Relaxed structures from a DFT study of Hf on Al's site next to interstitial H in Al2O3 (R-3c)

They can include metastable forms, forms that only their symmetry keeps from distorting, and reference structures, such as a clean host or a free molecule. Many lattices were held, and may come from another functional. Learned potentials proposed many of the starting structures, and made any amorphous part.

A supercell with the defect (31 Al, 1 H, 1 Hf and 48 O atoms, charge -1, net moment 1 μB), relaxed in r2SCAN:
81
Lattice="4.7596 8.2438 0 9.5191 0 0 4.7596 -2.7479 -8.6642" pbc="T T T"
Al 16.658 4.112 -8.513
Al 9.533 0.006 -8.425
Al 14.268 -0.01 -8.426
Al 11.903 4.105 -8.429
O 5.606 -1.433 -7.641
O 10.466 -1.377 -7.607
O 7.887 -0.053 -7.629
O 12.628 -0.108 -7.576
O 10.256 1.482 -7.572
O 14.997 1.487 -7.596
O 8.057 2.747 -7.613
O 12.822 2.742 -7.578
O 10.235 3.982 -7.607
O 15.024 3.995 -7.613
O 12.696 5.558 -7.632
O 17.366 5.597 -7.617
Al 7.126 1.409 -6.753
Al 9.452 5.44 -6.768
Al 11.903 1.378 -6.726
Al 14.344 5.472 -6.749
Al 11.899 -1.364 -6.262
Al 9.515 2.74 -6.26
Al 14.286 2.742 -6.263
Hf 7.135 -1.41 -6.048
O 4.026 -1.482 -5.421
O 9.108 -1.454 -5.421
O 11.21 0.134 -5.406
O 6.283 0.342 -5.367
O 8.59 1.365 -5.42
O 13.346 1.398 -5.405
O 11.17 2.63 -5.411
O 6.407 2.687 -5.428
O 8.701 4.176 -5.436
O 13.59 4.226 -5.418
O 10.75 5.243 -5.429
O 15.805 5.468 -5.433
Al 7.123 4.113 -4.572
Al 11.917 4.133 -4.571
Al 4.7 0.025 -4.526
Al 9.575 0.046 -4.538
H 11.906 6.81 -4.302
Al 7.117 1.412 -4.075
Al 11.902 1.4 -4.091
Al 9.469 5.456 -4.091
Al 14.319 5.505 -4.097
O 3.271 0.026 -3.237
O 8.117 0.108 -3.2
O 5.472 1.279 -3.202
O 10.273 1.286 -3.242
O 12.627 2.845 -3.24
O 7.868 2.873 -3.239
O 5.692 4.118 -3.245
O 10.436 4.119 -3.218
O 12.717 5.275 -3.173
O 7.847 5.381 -3.242
O 10.112 6.978 -3.202
O 15.024 6.994 -3.214
Al 11.895 6.864 -2.614
Al 4.751 2.757 -2.392
Al 9.522 2.75 -2.395
Al 7.142 6.877 -2.393
Al 4.754 -0.001 -1.9
Al 9.516 0.003 -1.902
Al 7.138 4.122 -1.927
Al 11.907 4.114 -1.91
O 1.655 -0.114 -1.072
O 6.413 -0.114 -1.111
O 4.029 1.485 -1.07
O 8.786 1.503 -1.085
O 10.977 2.743 -1.071
O 6.225 2.753 -1.078
O 4.051 3.996 -1.076
O 8.785 4.01 -1.08
O 6.412 5.598 -1.079
O 11.164 5.601 -1.109
O 8.583 6.856 -1.083
O 13.362 6.864 -1.102
Al 7.136 1.363 -0.254
Al 9.526 5.492 -0.252
Al 2.382 1.373 -0.217
Al 4.755 5.495 -0.249

A supercell with the defect (31 Al, 1 H, 1 Hf and 48 O atoms, charge -1, net moment 1 μB), relaxed in HSE06:
81
Lattice="4.7596 8.2438 0 9.5191 0 0 4.7596 -2.7479 -8.6642" pbc="T T T"
Al 16.659 4.115 -8.513
Al 9.532 0.007 -8.424
Al 14.266 -0.008 -8.426
Al 11.905 4.108 -8.428
O 5.604 -1.428 -7.645
O 10.467 -1.376 -7.607
O 12.627 -0.108 -7.575
O 7.885 -0.049 -7.629
O 10.256 1.484 -7.573
O 14.996 1.491 -7.597
O 12.821 2.743 -7.577
O 8.058 2.751 -7.613
O 10.238 3.983 -7.606
O 15.022 3.998 -7.612
O 12.696 5.564 -7.632
O 17.37 5.598 -7.615
Al 7.125 1.416 -6.754
Al 9.462 5.441 -6.768
Al 11.902 1.376 -6.727
Al 14.342 5.475 -6.749
Al 11.903 -1.368 -6.261
Al 9.516 2.74 -6.259
Al 14.283 2.746 -6.261
Hf 7.126 -1.396 -6.057
O 4.036 -1.484 -5.422
O 9.106 -1.471 -5.42
O 11.208 0.128 -5.406
O 6.277 0.35 -5.371
O 8.59 1.368 -5.421
O 13.342 1.399 -5.404
O 11.167 2.622 -5.408
O 6.406 2.692 -5.429
O 8.711 4.18 -5.434
O 13.578 4.23 -5.419
O 10.775 5.239 -5.421
O 15.809 5.465 -5.433
Al 7.128 4.114 -4.574
Al 11.915 4.112 -4.559
Al 4.699 0.028 -4.525
Al 9.565 0.038 -4.545
H 11.913 6.819 -4.308
Al 7.117 1.411 -4.077
Al 11.897 1.392 -4.09
Al 9.478 5.454 -4.09
Al 14.32 5.502 -4.097
O 3.271 0.022 -3.238
O 8.117 0.109 -3.198
O 5.471 1.279 -3.202
O 10.27 1.281 -3.242
O 12.625 2.84 -3.24
O 7.867 2.872 -3.241
O 5.691 4.117 -3.245
O 10.435 4.113 -3.214
O 12.71 5.271 -3.18
O 7.851 5.381 -3.242
O 10.115 6.978 -3.201
O 15.023 6.99 -3.214
Al 11.896 6.864 -2.62
Al 9.52 2.746 -2.395
Al 4.751 2.756 -2.393
Al 7.142 6.875 -2.395
Al 4.756 -0.001 -1.897
Al 9.516 0.002 -1.902
Al 7.138 4.122 -1.926
Al 11.905 4.116 -1.905
O 1.655 -0.114 -1.074
O 6.414 -0.112 -1.109
O 4.028 1.486 -1.07
O 8.785 1.504 -1.086
O 10.977 2.743 -1.072
O 6.224 2.753 -1.078
O 4.051 3.997 -1.077
O 8.784 4.01 -1.079
O 6.413 5.599 -1.08
O 11.163 5.603 -1.108
O 8.583 6.856 -1.082
O 13.362 6.863 -1.104
Al 7.136 1.364 -0.254
Al 4.756 5.496 -0.251
Al 9.526 5.493 -0.252
Al 2.38 1.373 -0.221

A supercell with the defect (31 Al, 1 H, 1 Hf and 48 O atoms, charge -1, net moment 1 μB), relaxed in PBEsol:
81
Lattice="4.7596 8.2438 0 9.5191 0 0 4.7596 -2.7479 -8.6642" pbc="T T T"
Al 16.658 4.112 -8.506
Al 9.533 0.005 -8.421
Al 14.267 -0.009 -8.424
Al 11.902 4.105 -8.427
O 5.608 -1.431 -7.639
O 10.466 -1.379 -7.609
O 7.883 -0.058 -7.623
O 12.625 -0.108 -7.577
O 10.256 1.485 -7.571
O 14.998 1.489 -7.598
O 8.058 2.749 -7.612
O 12.824 2.743 -7.579
O 10.234 3.983 -7.609
O 15.024 3.993 -7.613
O 12.696 5.562 -7.632
O 17.361 5.599 -7.617
Al 7.128 1.408 -6.754
Al 9.449 5.443 -6.774
Al 14.342 5.47 -6.75
Al 11.903 1.38 -6.728
Al 11.895 -1.362 -6.259
Al 9.517 2.743 -6.256
Al 14.289 2.738 -6.261
Hf 7.133 -1.413 -6.052
O 4.025 -1.483 -5.422
O 9.108 -1.455 -5.433
O 11.208 0.137 -5.405
O 6.284 0.334 -5.377
O 8.589 1.368 -5.42
O 13.345 1.396 -5.406
O 11.173 2.634 -5.41
O 6.411 2.681 -5.428
O 8.702 4.179 -5.435
O 13.597 4.224 -5.416
O 10.75 5.246 -5.441
O 15.804 5.468 -5.432
Al 7.121 4.111 -4.571
Al 11.923 4.142 -4.572
Al 4.7 0.021 -4.528
Al 9.567 0.046 -4.541
H 11.915 6.796 -4.302
Al 7.117 1.408 -4.075
Al 11.901 1.402 -4.09
Al 9.47 5.456 -4.092
Al 14.316 5.507 -4.097
O 3.271 0.026 -3.236
O 8.115 0.108 -3.198
O 5.471 1.275 -3.205
O 10.271 1.285 -3.24
O 12.627 2.847 -3.239
O 7.868 2.874 -3.239
O 5.693 4.117 -3.245
O 10.44 4.122 -3.22
O 12.725 5.273 -3.16
O 7.846 5.381 -3.242
O 10.113 6.976 -3.203
O 15.02 6.996 -3.217
Al 11.896 6.862 -2.597
Al 4.751 2.757 -2.395
Al 9.522 2.752 -2.399
Al 7.141 6.877 -2.397
Al 4.752 -0.001 -1.898
Al 9.518 0.005 -1.9
Al 7.138 4.122 -1.925
Al 11.908 4.112 -1.906
O 1.655 -0.115 -1.072
O 6.415 -0.117 -1.115
O 4.029 1.486 -1.069
O 8.787 1.505 -1.084
O 10.976 2.743 -1.07
O 6.224 2.752 -1.079
O 4.051 3.992 -1.07
O 8.786 4.009 -1.081
O 6.412 5.6 -1.08
O 11.165 5.604 -1.111
O 8.581 6.856 -1.082
O 13.359 6.865 -1.102
Al 7.135 1.364 -0.257
Al 4.754 5.494 -0.252
Al 9.526 5.493 -0.254
Al 2.381 1.372 -0.218

A supercell with the defect (31 Al, 1 H, 1 Hf and 48 O atoms, charge -1, net moment 1 μB), relaxed in RPBE:
81
Lattice="4.7596 8.2438 0 9.5191 0 0 4.7596 -2.7479 -8.6642" pbc="T T T"
Al 16.658 4.111 -8.511
Al 9.533 0.005 -8.421
Al 14.268 -0.01 -8.423
Al 11.901 4.104 -8.428
O 5.604 -1.434 -7.639
O 10.462 -1.379 -7.61
O 7.885 -0.055 -7.624
O 12.627 -0.105 -7.577
O 10.258 1.481 -7.57
O 15 1.483 -7.598
O 8.054 2.748 -7.613
O 12.82 2.742 -7.579
O 10.235 3.986 -7.61
O 15.027 3.995 -7.615
O 12.701 5.555 -7.633
O 17.361 5.595 -7.619
Al 7.128 1.407 -6.755
Al 9.445 5.441 -6.774
Al 14.345 5.467 -6.752
Al 11.903 1.38 -6.728
Al 11.895 -1.36 -6.26
Al 9.517 2.742 -6.256
Al 14.289 2.737 -6.263
Hf 7.137 -1.419 -6.042
O 4.022 -1.479 -5.423
O 9.113 -1.444 -5.433
O 11.208 0.135 -5.404
O 6.28 0.333 -5.374
O 8.593 1.366 -5.42
O 13.349 1.397 -5.405
O 11.171 2.638 -5.41
O 6.408 2.684 -5.428
O 8.696 4.173 -5.436
O 13.598 4.219 -5.417
O 10.744 5.241 -5.441
O 15.807 5.469 -5.433
Al 7.119 4.111 -4.571
Al 11.925 4.146 -4.574
Al 4.698 0.021 -4.527
Al 9.572 0.052 -4.537
H 11.913 6.793 -4.294
Al 7.116 1.41 -4.074
Al 11.902 1.405 -4.091
Al 9.467 5.455 -4.092
Al 14.316 5.509 -4.098
O 3.266 0.027 -3.235
O 8.112 0.109 -3.199
O 5.473 1.279 -3.204
O 10.274 1.29 -3.239
O 12.629 2.846 -3.239
O 7.87 2.87 -3.239
O 5.689 4.118 -3.245
O 10.436 4.123 -3.22
O 12.73 5.276 -3.157
O 7.847 5.385 -3.242
O 10.112 6.972 -3.202
O 15.023 6.994 -3.216
Al 11.895 6.862 -2.606
Al 4.751 2.758 -2.394
Al 9.522 2.753 -2.398
Al 7.141 6.878 -2.396
Al 4.752 0 -1.897
Al 9.517 0.004 -1.898
Al 7.138 4.122 -1.924
Al 11.908 4.112 -1.906
O 1.653 -0.111 -1.072
O 6.414 -0.114 -1.116
O 4.026 1.482 -1.069
O 8.785 1.502 -1.084
O 10.98 2.743 -1.07
O 6.228 2.753 -1.079
O 4.049 3.995 -1.07
O 8.783 4.012 -1.08
O 6.41 5.596 -1.08
O 11.162 5.601 -1.112
O 8.585 6.856 -1.083
O 13.363 6.865 -1.103
Al 7.135 1.363 -0.258
Al 4.754 5.494 -0.251
Al 9.526 5.492 -0.255
Al 2.382 1.372 -0.216
